Relaxed structures: amorphous Si45Y29Al17B9 oxynitride with 25% N

A learned potential made each cell by melting and quenching, and DFT then relaxed it at 0 K.

A cell of the glass, with its volume free (Al7B3N15O45Si18Y11), relaxed in r2SCAN+rVV10:
99
Lattice="10.7038 0 0 0 10.7038 0 0 0 10.7038" pbc="T T T"
O 4.579 2.441 0.143
Y 9.16 2.991 0.146
O 3.414 9.629 0.138
Si 9.68 6.184 0.497
Si 2.5 8.244 0.53
Si 0.811 1.495 0.57
N 3.193 6.736 0.553
O 9.227 7.674 0.871
O 8.134 9.951 0.879
Y 10.347 9.527 1.005
N 5.421 4.949 1.065
O 2.302 1.245 1.274
Al 7.249 5.108 1.438
Si 4.56 6.418 1.539
O 5.51 7.717 1.53
N 10.299 1.303 1.743
O 2.613 4.279 1.712
Al 2.928 10.344 1.712
O 7.875 3.484 1.927
O 10.366 5.575 1.88
N 1.861 8.918 2.031
Y 7.329 8.421 2.23
Y 3.982 2.503 2.402
O 4.301 0.16 2.559
O 6.343 1.531 2.584
O 7.529 6.226 2.77
B 9.612 0.879 2.869
Si 7.503 2.532 3.18
Si 2.679 4.998 3.171
N 4.058 6.029 3.218
O 9.674 10.172 3.282
Si 10.45 6.011 3.438
O 1.457 6.161 3.546
Si 5.553 0.422 3.6
O 8.735 1.601 3.621
O 10.23 7.715 3.608
Al 1.685 8.13 3.644
N 6.513 9.816 4.016
N 2.86 3.607 4.097
O 6.901 3.407 4.399
O 4.844 1.581 4.516
N 9.713 4.991 4.483
Si 10.147 9.188 4.504
Si 4.145 6.876 4.711
O 3.091 8.121 4.661
O 1.014 9.435 4.738
Y 7.284 5.564 4.858
N 5.653 7.374 5.249
B 10.321 4.111 5.414
Si 5.819 9.075 5.382
Si 2.182 3.184 5.536
O 1.965 1.524 5.836
O 9.592 2.998 5.814
O 4.575 9.995 5.822
O 3.315 5.961 5.88
N 9.252 9.001 5.93
N 0.962 4.232 6.034
O 0.435 7.091 6.089
Y 5.625 2.741 6.156
O 8.19 0.883 6.438
O 8.445 6.422 6.433
Al 1.608 5.865 6.509
Y 2.644 9.461 6.55
Si 9.66 7.454 6.673
O 3.365 2.972 6.827
O 6.1 4.774 6.804
B 2.805 1.66 6.937
O 6.788 9.275 6.873
Si 8.292 10.025 6.966
Si 9.267 2.036 7.052
O 10.56 1.161 7.555
Y 4.447 6.094 7.84
O 3.059 0.722 7.851
O 4.109 8.365 7.928
O 0.805 9.308 7.987
O 5.838 1.709 8.118
N 8.482 2.986 8.243
O 1.934 6.332 8.198
O 9.718 7.308 8.286
Al 5.802 8.615 8.333
Y 7.834 5.502 8.417
N 8.875 10.077 8.575
Si 10.586 10.559 8.595
O 6.297 6.984 8.681
Si 7.052 2.414 8.918
Al 0.675 7.464 8.904
O 3.947 4.562 9.409
O 6.092 9.894 9.484
Y 4.381 0.559 9.605
O 6.436 3.811 9.555
Al 7.707 10.424 9.995
N 0.354 0.352 10.125
O 0.176 6.041 10.1
O 7.482 1.491 10.2
O 1.15 8.332 10.341
Si 5.052 3.963 10.438
Y 1.987 4.914 10.412
O 0.69 3.018 10.659
N 8.423 5.198 10.698

A cell of the glass, with its volume free (Al7B4N15O46Si17Y12), relaxed in r2SCAN+rVV10:
101
Lattice="10.9984 0 0 0 10.9984 0 0 0 10.9984" pbc="T T T"
N 5.124 2.01 0.012
O 1.797 4.599 0.049
O 6.819 6.915 0.245
Al 8.295 6.066 0.368
Y 0.903 7.053 0.493
O 4.39 4.731 0.716
O 3.191 0.502 0.757
N 9.506 7.396 0.825
Y 6.34 9 0.826
Al 8.943 3.091 0.87
N 4.507 7.637 0.912
O 8.236 1.493 1.188
Si 4.597 1.085 1.33
B 3.384 8.185 1.301
O 8.394 4.694 1.406
Y 1.129 10.747 1.472
O 5.781 0.028 1.708
N 2.242 8.639 1.804
O 1.298 2.357 1.902
Y 2.616 4.092 2.024
Al 9.283 8.389 2.343
O 1.175 5.838 2.372
O 7.873 9.36 2.476
O 4.29 2.103 2.644
O 9.797 3.046 2.629
O 10.432 0.615 2.771
Y 7.97 0.494 2.981
Si 0.084 2.093 2.952
O 10.721 9.077 3.083
O 2.229 10.905 3.373
Y 9.084 4.898 3.598
O 7.234 6.301 3.888
Si 1.28 5.855 4.037
Y 2.725 8.839 4.021
O 9.257 7.421 4.063
O 6.378 1.385 4.21
Si 4.943 2.058 4.187
O 2.868 5.347 4.207
B 7.771 7.351 4.422
N 0.979 2.127 4.5
N 0.288 4.582 4.529
Si 10.668 8.292 4.529
Si 2.065 0.796 4.714
N 1.079 7.414 4.673
O 4.703 3.49 4.835
O 3.791 1.115 5.047
B 0.978 3.472 5.12
O 7.32 8.412 5.184
O 8.6 3.902 5.368
O 4.641 9.266 5.447
Al 3.47 4.412 5.616
O 10.336 9.204 5.836
N 2.058 10.562 5.898
Si 6.001 8.573 6.188
N 1.913 3.638 6.302
Al 3.863 10.733 6.263
Si 9.336 4.121 6.739
O 5.779 7.06 6.706
Al 0.754 9.716 6.861
O 10.669 3.116 6.96
O 4.036 5.277 7.021
O 9.627 5.678 7.2
B 1.041 3.354 7.389
N 6.457 9.615 7.404
O 1.609 8.335 7.558
Si 5.393 5.877 7.731
Y 8.729 9.708 7.709
O 4.325 0.271 7.892
O 6.603 4.832 7.891
O 8.546 3.449 7.995
N 10.865 10.684 8.132
O 4.121 8.74 8.312
Si 5.221 9.949 8.483
O 8.291 0.602 8.618
Si 9.774 6.274 8.742
N 1.256 3.234 8.807
Y 2.645 5.304 8.83
Si 2.593 8.557 8.812
Y 10.011 1.846 8.874
N 9.375 7.892 8.944
Si 7.538 4.174 9.15
O 4.776 6.27 9.2
O 3.91 3.525 9.365
O 2.239 10.046 9.444
N 0.156 5.694 9.521
O 8.533 5.459 9.649
Si 0.592 10.396 9.615
Y 3.011 1.416 9.68
O 2.407 7.343 9.846
O 5.579 10.221 10.015
Si 0.521 4.141 10.11
O 8.006 2.893 10.168
O 6.28 4.492 10.285
Y 7.151 0.834 10.421
O 0.779 0.851 10.364
Si 9.477 8.605 10.507
Si 4.951 3.609 10.615
O 8.21 9.642 10.643
O 10.392 3.235 10.813
N 0.016 9.313 10.786
Al 5.234 6.227 10.966

A cell of the glass, with its volume free (Al6B4N15O45Si18Y11), relaxed in r2SCAN+rVV10:
99
Lattice="10.8038 0 0 0 10.8038 0 0 0 10.8038" pbc="T T T"
Si 4.864 2.493 0.007
Si 6.837 4.579 0.115
O 8.446 4.524 0.239
O 4.196 6.98 0.406
O 8.482 0.087 0.526
O 6.301 3.104 0.494
O 2.704 10.448 0.522
O 1.641 5.119 0.648
N 10.439 3.231 0.682
Si 2.728 3.938 0.954
Al 0.582 6.538 0.994
Al 6.832 10.489 0.951
N 6.417 5.898 1.063
Si 9.961 10.421 1.143
B 0.478 2.246 1.162
O 4.336 1.598 1.276
N 1.904 2.384 1.313
O 6.666 8.761 1.25
Si 9.489 4.282 1.537
Si 2.875 0.937 1.553
Si 4.815 6.035 1.632
Y 3.026 8.549 1.629
O 10.753 0.993 1.773
O 9.925 5.812 1.975
N 3.851 4.684 2.052
N 9.91 9.139 2.243
O 6.35 0.495 2.415
O 1.525 7.085 2.401
Y 8.04 7.658 2.506
O 4.624 7.191 2.758
O 8.989 3.557 2.943
O 2.591 0.35 3.037
Al 3.37 4.402 3.732
Si 6.238 10.751 3.904
Y 0.594 1.527 4.008
Si 1.946 7.071 3.966
O 2.914 8.388 3.969
Al 10.525 8.994 3.964
O 7.543 9.737 4.04
O 1.941 3.324 4.124
O 5.002 9.724 4.223
O 6.605 7.049 4.252
Al 4.954 7.908 4.331
Si 8.694 3.725 4.53
O 2.78 5.844 4.504
N 4.4 3.09 4.604
O 6.968 3.818 4.688
O 0.613 7.581 4.717
O 0.55 10.319 4.719
O 8.78 5.348 4.93
O 9.094 8.322 4.869
Al 7.032 5.675 5.176
B 8.095 9.244 5.241
N 6.289 1.066 5.253
Y 2.796 10.135 5.253
N 9.385 2.508 5.448
Si 5.821 2.739 5.367
Si 2.906 2.819 5.406
O 2.305 1.359 5.705
O 4.539 7.664 6
O 0.497 5.134 6.231
Y 10.023 6.754 6.268
N 7.76 9.634 6.527
Si 6.792 0.193 6.692
N 2.931 3.809 6.708
O 6.668 5.661 6.844
O 5.917 3.173 6.982
Si 8.975 2.304 7.084
Si 1.774 4.914 7.165
Si 3.6 7.717 7.277
O 2.667 9.063 7.265
O 2.518 6.454 7.421
O 7.826 1.181 7.538
Si 6.802 4.344 7.749
O 5.564 10.737 7.739
O 8.325 3.698 7.755
O 9.238 6.12 8.203
N 10.093 1.92 8.283
O 10.423 8.483 8.34
B 0.501 1.366 8.392
N 1.659 0.825 8.615
Y 3.017 2.594 8.551
O 4.367 7.602 8.712
N 1.428 4.461 8.757
Y 8.822 10.272 9.038
B 5.554 0.389 9.081
Si 9.578 7.348 9.201
Y 10.163 4.231 9.339
O 6.481 4.824 9.289
N 4.928 1.566 9.421
Y 1.597 9.525 9.361
Y 2.819 6.013 9.695
O 8.234 8.164 9.663
O 6.285 10.346 9.986
Y 6.096 7.751 10.136
N 3.739 3.742 10.4
O 10.319 6.551 10.377
O 10.59 10.144 10.451
O 1.736 7.758 10.751

A cell of the glass, with its volume free (Al7B3N15O45Si18Y11), relaxed in r2SCAN+rVV10:
99
Lattice="10.6491 0 0 0 10.6491 0 0 0 10.6491" pbc="T T T"
N 10.037 9.362 0.055
N 0.045 6.609 0.234
Al 3.358 7.579 0.29
Y 8.54 7.767 0.768
O 4.621 8.659 0.883
Si 7.609 4.255 1.124
O 7.887 0.796 1.218
O 2.525 6.364 1.227
O 1.725 1.629 1.412
N 7.309 5.86 1.491
O 9.127 3.77 1.558
O 3.897 4.212 1.618
O 6.476 3.235 1.697
Si 0.925 6.406 1.709
Y 9.891 0.468 1.775
O 4.357 1.738 1.974
Si 4.972 3.211 2.244
Si 4.474 9.21 2.421
Si 2.906 1.139 2.451
N 0.72 4.957 2.533
O 0.636 7.698 2.641
N 3.123 10.17 2.553
Si 9.961 4.183 2.931
O 8.039 7.974 2.963
O 5.957 9.634 2.966
Al 7.621 6.247 3.254
O 3.973 7.896 3.29
O 10.343 2.639 3.432
O 0.498 0.122 3.575
Si 7.371 9.299 3.708
O 8.545 10.407 3.671
Y 2.503 4.359 3.798
O 4.88 3.504 3.865
O 8.906 5.08 3.876
Y 1.754 8.939 3.911
N 2.38 1.91 3.994
Si 0.657 1.605 4.287
Al 4.722 6.952 4.519
O 6.451 6.486 4.56
O 3.684 5.667 4.937
Al 3.401 1.083 5.322
Si 5.612 2.992 5.252
O 7.121 3.412 5.303
O 7.219 8.976 5.296
O 3.356 9.968 5.255
N 5.184 1.381 5.506
O 1.204 4.461 5.563
N 0 1.449 5.813
Y 9.229 10.183 5.836
O 0.588 8.973 5.965
N 4.766 7.808 6.174
Y 8.392 4.794 6.29
Al 6.659 7.466 6.257
Si 4.069 9.268 6.525
O 4.774 3.714 6.59
O 8.515 7.147 6.619
O 7.401 0.748 6.718
B 5.825 0.868 6.74
O 1.787 6.822 6.691
O 2.347 1.231 6.825
B 0.814 1.106 6.859
Si 1.149 5.243 6.956
O 6.422 5.71 7.231
Y 4.034 5.829 7.165
Si 1.339 8.312 7.252
O 5.119 10.313 7.294
O 10.314 5.168 7.609
N 2.786 9.274 7.748
O 8.478 3.112 7.827
B 5.124 3.223 7.852
Si 7.57 1.817 7.975
N 5.811 1.923 7.95
O 6.733 8.146 8.034
O 9.03 9.374 8.031
N 0.556 0.368 8.058
O 2.252 4.83 8.082
Si 8.37 7.893 8.08
Si 2.248 0.241 8.251
O 0.465 7.98 8.567
N 4.747 3.728 9.138
O 8.09 0.857 9.271
O 8.46 6.808 9.315
Y 5.217 9.009 9.326
Al 9.849 10.555 9.266
Y 6.367 5.704 9.405
Al 4.631 1.847 9.547
N 2.822 1.201 9.555
N 4.317 6.768 9.557
Y 9.924 4.648 9.71
O 1.207 3.476 10.212
O 7.758 4.128 10.155
Y 3.033 4.772 10.247
Si 0.521 8.175 10.221
O 5.602 0.594 10.292
O 10.56 1.277 10.369
Si 1.427 1.88 10.454
O 2.043 8.625 10.512
O 7.141 9.266 10.464
Si 7.166 0.243 10.597

A cell of the glass, with its volume free (Al6B3N15O45Si18Y12), relaxed in r2SCAN+rVV10:
99
Lattice="10.8137 0 0 0 10.8137 0 0 0 10.8137" pbc="T T T"
Al 6.575 2.323 0.026
Si 3.691 3.275 0.006
O 0.688 5.444 0.012
Si 3.805 8.114 0.083
N 8.261 1.573 0.22
O 2.848 9.409 0.237
O 5.625 0.734 0.396
N 10.198 7.914 0.458
N 3.406 1.68 0.647
O 7.838 9.482 0.61
O 8.882 5.596 0.826
B 4.541 1.012 1.218
B 9.315 1.819 1.165
N 6.591 7.102 1.187
O 3.338 4.226 1.31
O 10.34 0.933 1.351
Y 2.25 5.981 1.532
O 3.95 7.604 1.698
Y 1.526 0.376 1.761
Si 7.928 6.321 1.918
O 6.575 2.556 2.049
O 9.175 2.903 2.088
Y 7.092 0.213 2.186
Si 10.292 7.889 2.219
Si 5.469 7.635 2.409
O 0.27 6.499 2.535
O 4.652 0.747 2.577
O 5.782 9.219 2.616
O 8.764 7.536 2.703
Si 7.789 3.387 2.801
N 7.365 5.062 2.846
O 0.367 9.067 2.83
Y 3.72 2.843 3.022
O 1.739 2.134 3.075
O 2.178 5.506 3.841
N 5.317 6.762 3.811
O 2.278 10.441 3.799
Si 6.309 5.44 4.129
Al 0.484 5.914 4.227
Y 4.333 9.804 4.27
O 8.008 0.214 4.36
O 7.835 3.086 4.38
O 5.184 4.221 4.384
Al 1.23 9.132 4.547
O 10.267 4.749 4.832
Y 1.49 1.496 5.092
O 3.713 2.207 5.136
O 0.266 7.532 5.167
Y 3.598 6.105 5.324
O 0.17 10.329 5.264
O 10.12 1.995 5.434
Al 9.24 3.499 5.373
Al 9.505 0.362 5.526
O 7.125 5.634 5.513
N 2.834 8.349 5.457
Si 7.007 0.087 5.727
Al 5.246 2.946 5.662
N 5.976 9.607 5.693
N 6.258 1.545 6.226
Si 0.042 7.419 6.818
B 3.411 8.4 6.769
O 8.294 10.792 6.815
Si 7.188 4.838 6.948
O 8.551 3.939 6.988
O 5.797 4 7.037
O 3.438 4.532 7.019
O 4.238 7.223 7.21
O 9.243 7.334 7.156
N 1.66 2.572 7.295
O 0.918 6.164 7.273
O 10.594 0.563 7.599
O 0.542 8.73 7.718
Y 5.943 8.725 7.654
O 3.593 9.42 7.656
Si 5.842 1.48 7.855
Si 3.118 3.157 7.855
O 4.244 1.936 8.067
N 6.974 6.025 8.16
Si 0.864 1.614 8.397
O 5.866 10.782 8.45
Si 8.417 6.788 8.466
Si 0.38 10.105 8.524
Y 0.747 4.59 8.704
Y 4.617 5.541 8.752
Y 8.767 1.376 8.858
O 6.78 2.26 8.944
N 1.569 0.282 9.21
O 10.616 2.59 9.192
O 9.651 5.979 9.246
N 2.907 3.843 9.423
N 7.97 8.074 9.516
O 9.857 10.048 9.55
Y 3.807 10.698 9.477
N 5.239 8.593 10.114
O 3.257 6.719 10.265
Si 9.106 8.958 10.466
O 5.293 3.568 10.554
Si 10.105 6.226 10.812
Si 6.737 8.273 10.759

A cell of the glass, with its volume free (Al7B4N15O46Si17Y12), relaxed in r2SCAN+rVV10:
101
Lattice="10.8083 0 0 0 10.8083 0 0 0 10.8083" pbc="T T T"
O 3.301 4.219 0.082
Si 8.016 0.167 0.189
O 7.03 6.438 0.244
Y 8.506 8.137 0.314
N 6.726 9.834 0.255
Al 1.774 3.356 0.455
Y 1.913 9.564 0.559
N 4.203 9.661 1.065
O 10.162 7.037 1.218
O 2.253 1.779 1.296
B 3.922 4.678 1.275
O 4.187 6.047 1.267
Al 1.088 6.664 1.339
Y 8.493 2.928 1.473
O 1.12 4.781 1.496
Si 5.773 9.883 1.722
N 8.385 0.488 1.859
N 0.478 10.493 1.895
N 10.73 2.528 2.047
O 2.12 7.923 1.964
Si 0.965 1.222 2.301
N 4.34 3.785 2.294
O 6.172 8.484 2.54
N 5.964 0.474 2.647
O 6.939 4.61 2.636
B 7.279 0.959 2.697
Si 0.071 4.072 2.667
N 9.351 4.73 2.655
Al 9.681 10.28 2.666
Y 3.965 1.493 2.789
O 8.954 8.637 2.812
Y 3.966 7.926 2.922
Al 9.76 6.904 2.953
B 8.101 5.272 3.076
Si 5.431 4.541 3.333
O 7.573 2.095 3.425
O 0.644 6.515 3.365
Al 7.435 8.06 3.694
O 1.702 1.034 3.817
O 5.146 6.092 3.93
N 8.196 6.431 3.886
O 3.881 9.997 3.95
O 0.6 4.151 4.247
O 9.938 0.011 4.334
O 5.43 3.631 4.662
Si 1.205 5.678 4.698
O 4.223 1.531 5.045
N 2.817 5.424 4.986
Al 1.097 10.556 5.04
O 7.004 8.898 5.102
O 0.758 8.834 5.288
Y 6.719 2.1 5.431
Si 4.265 6.183 5.388
Si 4.021 10.737 5.358
O 9.076 2.317 5.643
O 4.089 7.785 5.558
Si 9.513 0.782 5.699
Y 9.358 4.591 5.724
N 0.181 6.19 5.942
Y 3.51 3.519 6.146
O 2.631 10.48 6.232
O 8.074 0.134 6.28
O 0.176 0.583 6.392
Si 0.255 7.798 6.408
Si 6.909 9.759 6.411
N 5.305 10.469 6.549
O 7.35 3.897 6.554
N 4.952 5.366 6.687
O 7.681 6.336 6.789
O 9.6 8.22 7.023
O 1.544 3.457 7.249
Si 6.52 5.159 7.209
Y 3.645 8.511 7.515
O 3.678 1.839 7.68
Si 8.283 7.572 7.667
O 7.214 8.818 7.724
O 9.854 3.922 7.808
O 1.274 7.996 7.763
Si 4.958 0.863 7.895
O 6.32 1.71 7.851
Y 1.443 1.25 8.076
Si 0.547 4.049 8.398
O 3.078 6.488 8.52
Y 8.199 2.702 8.665
O 9.971 1.202 8.799
N 6.568 4.946 8.878
O 0.614 5.574 8.899
Si 1.573 6.838 8.94
O 8.591 6.886 9.142
O 4.44 10.672 9.067
O 4.9 8.095 9.281
B 10.269 0.065 9.549
O 0.861 10.539 9.551
O 0.991 3.1 9.691
Si 7.748 5.539 9.914
Y 4.75 6.021 9.913
Al 5.11 9.53 10.22
N 9.279 10.118 10.255
O 8.642 4.285 10.402
O 1.468 7.428 10.435
O 7.658 1.681 10.506
